Relaxed structures: CsRbBrI

In CsRbBrI, one Br atom in 8 was replaced by S or Cl. All runs used one cell of 32 atoms, in which the atoms and the lattice relaxed.

CsRbBrI (P4/mmm), relaxed in r2SCAN (VASP):
{"group": "P4/mmm", "cell": {"a": 5.287, "c": 7.328}, "sites": [["Br", "1c", 0.5, 0.5, 0], ["Cs", "1d", 0.5, 0.5, 0.5], ["I", "1b", 0, 0, 0.5], ["Rb", "1a", 0, 0, 0]]}

CsRbBrI (P4/mmm), relaxed in LDA (SIESTA):
{"group": "P4/mmm", "cell": {"a": 5.02, "c": 6.974}, "sites": [["Br", "1c", 0.5, 0.5, 0], ["Cs", "1d", 0.5, 0.5, 0.5], ["I", "1b", 0, 0, 0.5], ["Rb", "1a", 0, 0, 0]]}

S substituting for Br in CsRbBrI (P4/mmm), 1 in 8, spin-polarized, relaxed in r2SCAN (VASP):
{"group": "I4/mmm", "cell": {"a": 14.946, "c": 14.619}, "sites": [["Br", "2b", 0, 0, 0.5], ["Br", "4c", 0, 0.5, 0], ["Br", "8h", 0.2493, 0.2493, 0.5], ["Cs", "4d", 0, 0.5, 0.25], ["Cs", "4e", 0, 0, 0.2475], ["Cs", "8f", 0.25, 0.25, 0.25], ["I", "16n", 0, 0.2495, 0.2499], ["Rb", "8i", 0, 0.2476, 0], ["Rb", "8j", 0, 0.2504, 0.5], ["S", "2a", 0, 0, 0]]}

S substituting for Br in CsRbBrI (P4/mmm), 1 in 8, spin-polarized, relaxed in PBEsol (GPAW):
{"group": "I4/mmm", "cell": {"a": 14.71, "c": 14.378}, "sites": [["Br", "2b", 0, 0, 0.5], ["Br", "4c", 0, 0.5, 0], ["Br", "8h", 0.2494, 0.2494, 0.5], ["Cs", "4d", 0, 0.5, 0.25], ["Cs", "4e", 0, 0, 0.2468], ["Cs", "8f", 0.25, 0.25, 0.25], ["I", "16n", 0, 0.2494, 0.2498], ["Rb", "8i", 0, 0.2464, 0], ["Rb", "8j", 0, 0.2509, 0.5], ["S", "2a", 0, 0, 0]]}

S substituting for Br in CsRbBrI (P4/mmm), 1 in 8, spin-polarized, relaxed in LDA (SIESTA):
{"group": "I4/mmm", "cell": {"a": 14.195, "c": 13.903}, "sites": [["Br", "2b", 0, 0, 0.5], ["Br", "4c", 0, 0.5, 0], ["Br", "8h", 0.2494, 0.2494, 0.5], ["Cs", "4d", 0, 0.5, 0.25], ["Cs", "4e", 0, 0, 0.245], ["Cs", "8f", 0.25, 0.25, 0.25], ["I", "16n", 0, 0.2497, 0.2501], ["Rb", "8i", 0, 0.2485, 0], ["Rb", "8j", 0, 0.2501, 0.5], ["S", "2a", 0, 0, 0]]}

Cl substituting for Br in CsRbBrI (P4/mmm), 1 in 8, relaxed in r2SCAN (VASP):
{"group": "I4/mmm", "cell": {"a": 14.932, "c": 14.613}, "sites": [["Br", "2b", 0, 0, 0.5], ["Br", "4c", 0, 0.5, 0], ["Br", "8h", 0.2481, 0.2481, 0], ["Cl", "2a", 0, 0, 0], ["Cs", "4d", 0, 0.5, 0.25], ["Cs", "4e", 0, 0, 0.2438], ["Cs", "8f", 0.25, 0.25, 0.25], ["I", "16n", 0, 0.2497, 0.2499], ["Rb", "8i", 0, 0.2451, 0], ["Rb", "8j", 0, 0.2502, 0.5]]}

Cl substituting for Br in CsRbBrI (P4/mmm), 1 in 8, relaxed in PBEsol (GPAW):
{"group": "I4/mmm", "cell": {"a": 14.698, "c": 14.39}, "sites": [["Br", "2b", 0, 0, 0.5], ["Br", "4c", 0, 0.5, 0], ["Br", "8h", 0.2482, 0.2482, 0], ["Cl", "2a", 0, 0, 0], ["Cs", "4d", 0, 0.5, 0.25], ["Cs", "4e", 0, 0, 0.2435], ["Cs", "8f", 0.25, 0.25, 0.25], ["I", "16n", 0, 0.2497, 0.2499], ["Rb", "8i", 0, 0.2454, 0], ["Rb", "8j", 0, 0.25, 0.5]]}

Cl substituting for Br in CsRbBrI (P4/mmm), 1 in 8, relaxed in LDA (SIESTA):
{"group": "I4/mmm", "cell": {"a": 14.18, "c": 13.911}, "sites": [["Br", "2b", 0, 0, 0.5], ["Br", "4c", 0, 0.5, 0], ["Br", "8h", 0.2487, 0.2487, 0], ["Cl", "2a", 0, 0, 0], ["Cs", "4d", 0, 0.5, 0.25], ["Cs", "4e", 0, 0, 0.2439], ["Cs", "8f", 0.25, 0.25, 0.25], ["I", "16n", 0, 0.2498, 0.25], ["Rb", "8i", 0, 0.2459, 0], ["Rb", "8j", 0, 0.2499, 0.5]]}
